Relaxed surfaces of CoTe2 (Pbca)

Miller indices refer to the conventional cell with roughly a = 6.3 Å, b = 6.5 Å, c = 12.7 Å. A slab's termination, or an adsorbate's site, needn't be the most stable one. Unless it was free, the lattice is the bulk crystal's, which may come from another functional.

A (001) slab (8 Co and 16 Te atoms, net moment 8 μB), relaxed in r2SCAN+rVV10:
24
Lattice="6.3485 0 0 0 6.4443 0 0 0 25.3398" pbc="T T F"
Te 0.869 0.199 7.077
Te 2.306 3.421 7.077
Co 3.102 1.162 7.954
Co 0.072 4.384 7.954
Te 5.485 2.02 8.463
Te 4.038 5.242 8.463
Te 2.298 1.213 10.343
Te 0.876 4.435 10.343
Co 6.344 2.125 11.074
Co 3.179 5.347 11.074
Te 3.998 2.947 11.809
Te 5.525 6.169 11.809
Te 0.824 2.947 13.531
Te 2.35 6.169 13.531
Co 3.169 2.125 14.266
Co 0.005 5.347 14.266
Te 5.472 1.213 14.996
Te 4.05 4.435 14.996
Te 2.311 2.02 16.877
Te 0.863 5.242 16.877
Co 6.276 1.162 17.386
Co 3.246 4.384 17.386
Te 4.043 0.199 18.262
Te 5.48 3.421 18.262

A (001) slab (8 Co and 16 Te atoms, net moment 8 μB), relaxed in r2SCAN+rVV10:
24
Lattice="6.3485 0 0 0 6.4443 0 0 0 25.3364" pbc="T T F"
Te 2.308 2.072 7.052
Te 0.866 5.294 7.052
Co 0.073 1.113 8.034
Co 3.101 4.335 8.034
Te 3.988 0.325 8.537
Te 5.535 3.547 8.537
Te 0.82 0.245 10.347
Te 2.354 3.467 10.347
Co 3.169 1.081 11.035
Co 0.005 4.303 11.035
Te 5.485 1.992 11.831
Te 4.038 5.214 11.831
Te 2.31 1.23 13.505
Te 0.864 4.452 13.505
Co 6.344 2.141 14.302
Co 3.179 5.363 14.302
Te 3.994 2.977 14.989
Te 5.529 6.199 14.989
Te 0.814 2.897 16.799
Te 2.36 6.12 16.799
Co 3.247 2.11 17.303
Co 6.276 5.332 17.303
Te 5.482 1.15 18.285
Te 4.04 4.372 18.285

A (100) slab (16 Co and 32 Te atoms, net moment 16 μB), relaxed in r2SCAN+rVV10:
48
Lattice="6.4443 0 0 0 12.7184 0 0 0 25.5387" pbc="T T F"
Te 2.051 5.662 7.027
Te 1.172 12.021 7.027
Te 3.424 2.413 7.143
Te 6.243 8.772 7.143
Co 1.11 1.636 8.102
Co 4.204 4.675 8.084
Co 2.112 7.995 8.102
Co 5.463 11.034 8.084
Te 0.244 4.037 8.602
Te 2.978 10.396 8.602
Te 5.202 0.806 8.726
Te 4.465 7.165 8.726
Te 2.013 0.789 10.337
Te 1.209 7.148 10.337
Te 3.472 3.978 10.4
Te 6.194 10.337 10.4
Co 1.061 4.697 11.119
Co 2.161 11.056 11.119
Co 4.305 1.609 11.174
Co 5.362 7.968 11.174
Te 0.255 2.339 11.949
Te 2.967 8.698 11.949
Te 5.198 5.516 12.045
Te 4.469 11.875 12.045
Te 1.975 5.516 13.494
Te 1.247 11.875 13.494
Te 3.477 2.339 13.59
Te 6.189 8.698 13.59
Co 1.082 1.609 14.364
Co 4.283 4.697 14.42
Co 2.14 7.968 14.364
Co 5.384 11.056 14.42
Te 0.25 3.978 15.138
Te 2.972 10.337 15.138
Te 5.235 0.789 15.201
Te 4.432 7.148 15.201
Te 1.979 0.806 16.812
Te 1.243 7.165 16.812
Te 3.467 4.037 16.937
Te 6.2 10.396 16.937
Co 4.332 1.636 17.437
Co 5.334 7.995 17.437
Co 0.982 4.675 17.455
Co 2.24 11.034 17.455
Te 0.202 2.413 18.396
Te 3.021 8.772 18.396
Te 5.273 5.662 18.512
Te 4.394 12.021 18.512

A (010) slab (16 Co and 32 Te atoms, net moment 16 μB), relaxed in r2SCAN+rVV10:
48
Lattice="6.3485 0 0 0 12.7184 0 0 0 26.6007" pbc="T T F"
Te 0.86 8.837 7.147
Te 4.035 10.241 7.147
Te 5.458 0.795 7.921
Te 2.284 5.564 7.921
Co 3.106 8 8.11
Co 6.281 11.077 8.11
Te 5.483 7.209 8.751
Te 2.309 11.869 8.751
Co 3.251 1.538 9.021
Co 0.077 4.821 9.021
Te 0.847 2.347 9.576
Te 4.021 4.012 9.576
Te 2.349 8.734 10.435
Te 5.523 10.343 10.435
Co 0.002 7.983 11.194
Co 3.176 11.095 11.194
Te 4.068 0.798 11.296
Te 0.894 5.561 11.296
Te 4.057 7.189 12.091
Te 0.882 11.889 12.091
Co 0.025 1.609 12.153
Co 3.199 4.75 12.153
Te 2.374 2.362 12.959
Te 5.549 3.997 12.959
Te 0.8 8.722 13.642
Te 3.974 10.356 13.642
Co 3.149 7.968 14.448
Co 6.323 11.109 14.448
Te 5.466 0.83 14.51
Te 2.292 5.53 14.51
Te 5.455 7.158 15.304
Te 2.28 11.92 15.304
Co 3.172 1.624 15.406
Co 6.346 4.736 15.406
Te 0.825 2.375 16.166
Te 3.999 3.984 16.166
Te 2.327 8.706 17.025
Te 5.501 10.372 17.025
Co 6.272 7.897 17.58
Co 3.098 11.181 17.58
Te 4.04 0.849 17.849
Te 0.865 5.51 17.849
Co 0.068 1.641 18.49
Co 3.242 4.718 18.49
Te 4.065 7.154 18.68
Te 0.89 11.924 18.68
Te 2.314 2.477 19.454
Te 5.488 3.882 19.454

A (104) slab (32 Co and 64 Te atoms, net moment 24 μB), relaxed in r2SCAN+rVV10:
96
Lattice="6.4443 0 0 0 28.4008 0 0 0 25.5501" pbc="T T F"
Te 2.482 0.211 7.99
Te 0.74 14.411 7.99
Te 3.508 3.637 8.122
Te 6.158 17.837 8.122
Te 5.142 7.413 8.161
Te 5.529 11.009 8.229
Te 4.524 21.613 8.161
Te 4.137 25.21 8.229
Te 0.195 2.748 8.407
Te 3.028 16.948 8.407
Co 4.593 1.334 8.628
Co 5.073 15.534 8.628
Co 5.544 4.964 8.749
Co 4.122 19.165 8.749
Te 1.259 6.301 8.758
Co 1.354 12.112 8.843
Te 1.963 20.501 8.758
Co 1.868 26.312 8.843
Te 2.326 9.769 8.873
Te 3.838 13.21 8.896
Te 0.897 23.969 8.873
Te 5.829 27.41 8.896
Co 2.244 2.064 9.886
Co 0.978 16.264 9.886
Co 4.6 9.251 10.016
Co 5.066 23.452 10.016
Te 0.506 8.915 11.003
Te 2.716 23.115 11.003
Te 4.464 1.595 11.073
Te 5.44 5.256 11.134
Te 5.202 15.795 11.073
Te 4.226 19.457 11.134
Te 0.374 12.44 11.162
Te 2.848 26.64 11.162
Co 1.249 6.469 11.369
Co 4.399 13.397 11.426
Co 1.973 20.669 11.369
Co 5.268 27.598 11.426
Te 1.137 0.483 11.608
Te 2.169 4.011 11.582
Te 2.085 14.684 11.608
Te 1.053 18.212 11.582
Te 3.709 7.485 11.678
Te 3.654 10.992 11.745
Te 5.958 21.686 11.678
Te 6.012 25.193 11.745
Co 4.459 3.586 12.763
Co 1.237 10.653 12.787
Co 5.207 17.786 12.763
Co 1.985 24.853 12.787
Te 0.432 3.247 13.805
Te 2.79 17.447 13.805
Te 0.486 6.753 13.872
Te 4.359 13.755 13.943
Te 2.736 20.954 13.872
Te 5.308 27.956 13.943
Te 5.391 10.228 13.968
Te 4.275 24.428 13.968
Co 1.177 0.841 14.124
Co 2.045 15.042 14.124
Co 4.472 7.77 14.182
Co 5.195 21.97 14.182
Te 3.596 1.799 14.388
Te 2.218 8.982 14.416
Te 6.07 15.999 14.388
Te 1.004 23.183 14.416
Te 3.728 5.324 14.548
Te 1.242 12.644 14.477
Te 5.938 19.525 14.548
Te 1.98 26.844 14.477
Co 1.378 4.987 15.534
Co 1.844 19.188 15.534
Co 5.466 12.175 15.664
Co 4.2 26.375 15.664
Te 0.615 1.029 16.654
Co 4.576 2.127 16.708
Te 5.548 4.47 16.677
Te 2.607 15.229 16.654
Co 5.09 16.328 16.708
Te 4.119 18.67 16.677
Te 4.481 7.938 16.792
Co 2.322 9.274 16.801
Te 5.185 22.138 16.792
Co 0.9 23.475 16.801
Co 1.371 12.905 16.922
Co 1.851 27.105 16.922
Te 3.417 11.491 17.143
Te 6.25 25.691 17.143
Te 2.307 3.229 17.321
Te 0.915 17.43 17.321
Te 1.92 6.826 17.39
Te 0.286 10.602 17.428
Te 1.302 21.026 17.39
Te 2.936 24.802 17.428
Te 5.704 14.028 17.56
Te 3.962 28.228 17.56
